Relaxed structures: P4/mmm CoPt(001) on P42/mnm MnF2(100)

9 cells of CoPt(001) on 4 of MnF2(100), with [130] along [01-2]; the film is strained by +2.5% and −3.4% in the plane and +0.5% along its normal. The learned potential PET-MAD placed the film on the substrate, for up to three pairs of terminations. DFT then relaxed up to 6 Å on each side of the interface, with the rest of the substrate held and the rest of the film rigid, and the same atoms of each slab alone.

The strained slab of P4/mmm CoPt(001) alone (36 Co and 36 Pt atoms), relaxed in r2SCAN+rVV10:
72
Lattice="6.5793 4.8354 0 -6.5793 4.8354 0 0 0 26.88" pbc="T T F"
Co 1.107 2.415 6.955
Co -1.086 4.027 6.955
Co 2.601 4.507 6.956
Co 6.241 5.073 6.962
Co -3.279 5.639 6.955
Co 0.408 6.119 6.956
Co 4.048 6.684 6.962
Co -1.786 7.731 6.956
Co 1.855 8.296 6.962
Pt -0.698 2.114 8.777
Pt 2.951 2.655 8.786
Pt -2.891 3.725 8.777
Pt 0.757 4.267 8.786
Pt 4.406 4.809 8.776
Pt -5.084 5.337 8.777
Pt -1.436 5.879 8.786
Pt 2.213 6.42 8.776
Pt 0.02 8.032 8.776
Co 1.122 2.386 10.643
Co -1.071 3.998 10.643
Co 2.586 4.536 10.643
Co 6.24 5.073 10.643
Co -3.264 5.61 10.643
Co 0.393 6.148 10.643
Co 4.047 6.685 10.643
Co -1.8 7.76 10.643
Co 1.854 8.296 10.643
Pt -0.704 2.118 12.508
Pt 2.951 2.655 12.508
Pt -2.897 3.73 12.508
Pt 0.758 4.267 12.508
Pt 4.413 4.804 12.508
Pt -5.091 5.341 12.508
Pt -1.435 5.879 12.508
Pt 2.22 6.416 12.508
Pt 0.027 8.028 12.508
Co 1.123 2.386 14.372
Co -1.07 3.998 14.372
Co 2.585 4.536 14.372
Co 6.241 5.073 14.372
Co -3.263 5.61 14.372
Co 0.392 6.147 14.372
Co 4.047 6.685 14.372
Co -1.801 7.759 14.372
Co 1.854 8.296 14.372
Pt -0.704 2.118 16.237
Pt 2.951 2.655 16.237
Pt -2.897 3.73 16.237
Pt 0.758 4.267 16.237
Pt 4.413 4.804 16.237
Pt -5.091 5.341 16.237
Pt -1.435 5.879 16.237
Pt 2.22 6.416 16.237
Pt 0.027 8.028 16.237
Co 1.123 2.386 18.102
Co -1.07 3.998 18.102
Co 2.585 4.536 18.102
Co 6.241 5.073 18.102
Co -3.263 5.61 18.102
Co 0.392 6.147 18.102
Co 4.047 6.685 18.102
Co -1.801 7.759 18.102
Co 1.854 8.296 18.102
Pt -0.704 2.118 19.966
Pt 2.951 2.655 19.966
Pt -2.897 3.73 19.966
Pt 0.758 4.267 19.966
Pt 4.413 4.804 19.966
Pt -5.091 5.341 19.966
Pt -1.435 5.879 19.966
Pt 2.22 6.416 19.966
Pt 0.027 8.028 19.966

The strained slab of P4/mmm CoPt(001) alone (36 Co and 36 Pt atoms), relaxed in r2SCAN+rVV10:
72
Lattice="6.5793 4.8354 0 -6.5793 4.8354 0 0 0 26.88" pbc="T T F"
Pt 0.994 2.279 6.976
Pt -1.2 3.891 6.976
Pt 2.456 4.428 6.976
Pt 6.111 4.965 6.976
Pt -3.393 5.503 6.976
Pt 0.263 6.04 6.976
Pt 3.918 6.577 6.976
Pt -1.931 7.652 6.976
Pt 1.725 8.189 6.976
Co -0.834 2.01 8.758
Co 2.821 2.548 8.758
Co -3.027 3.622 8.758
Co 0.628 4.159 8.758
Co 4.283 4.697 8.758
Co -5.22 5.234 8.758
Co -1.565 5.771 8.758
Co 2.09 6.309 8.758
Co -0.103 7.92 8.758
Pt 0.994 2.279 10.66
Pt -1.2 3.891 10.66
Pt 2.456 4.428 10.66
Pt 6.111 4.965 10.66
Pt -3.393 5.503 10.66
Pt 0.263 6.04 10.66
Pt 3.918 6.577 10.66
Pt -1.931 7.652 10.66
Pt 1.725 8.189 10.66
Co -0.834 2.01 12.508
Co 2.821 2.547 12.508
Co -3.027 3.622 12.508
Co 0.628 4.159 12.508
Co 4.283 4.697 12.508
Co -5.22 5.234 12.508
Co -1.565 5.771 12.508
Co 2.09 6.308 12.508
Co -0.103 7.92 12.508
Pt 0.993 2.279 14.372
Pt -1.2 3.891 14.372
Pt 2.455 4.428 14.372
Pt 6.111 4.965 14.372
Pt -3.393 5.503 14.372
Pt 0.262 6.04 14.372
Pt 3.918 6.577 14.372
Pt -1.931 7.652 14.372
Pt 1.724 8.189 14.372
Co -0.834 2.01 16.237
Co 2.821 2.547 16.237
Co -3.027 3.622 16.237
Co 0.628 4.159 16.237
Co 4.283 4.697 16.237
Co -5.22 5.234 16.237
Co -1.565 5.771 16.237
Co 2.09 6.308 16.237
Co -0.103 7.92 16.237
Pt 0.993 2.279 18.102
Pt -1.2 3.891 18.102
Pt 2.455 4.428 18.102
Pt 6.111 4.965 18.102
Pt -3.393 5.503 18.102
Pt 0.262 6.04 18.102
Pt 3.918 6.577 18.102
Pt -1.931 7.652 18.102
Pt 1.724 8.189 18.102
Co -0.834 2.01 19.966
Co 2.821 2.547 19.966
Co -3.027 3.622 19.966
Co 0.628 4.159 19.966
Co 4.283 4.697 19.966
Co -5.22 5.234 19.966
Co -1.565 5.771 19.966
Co 2.09 6.308 19.966
Co -0.103 7.92 19.966
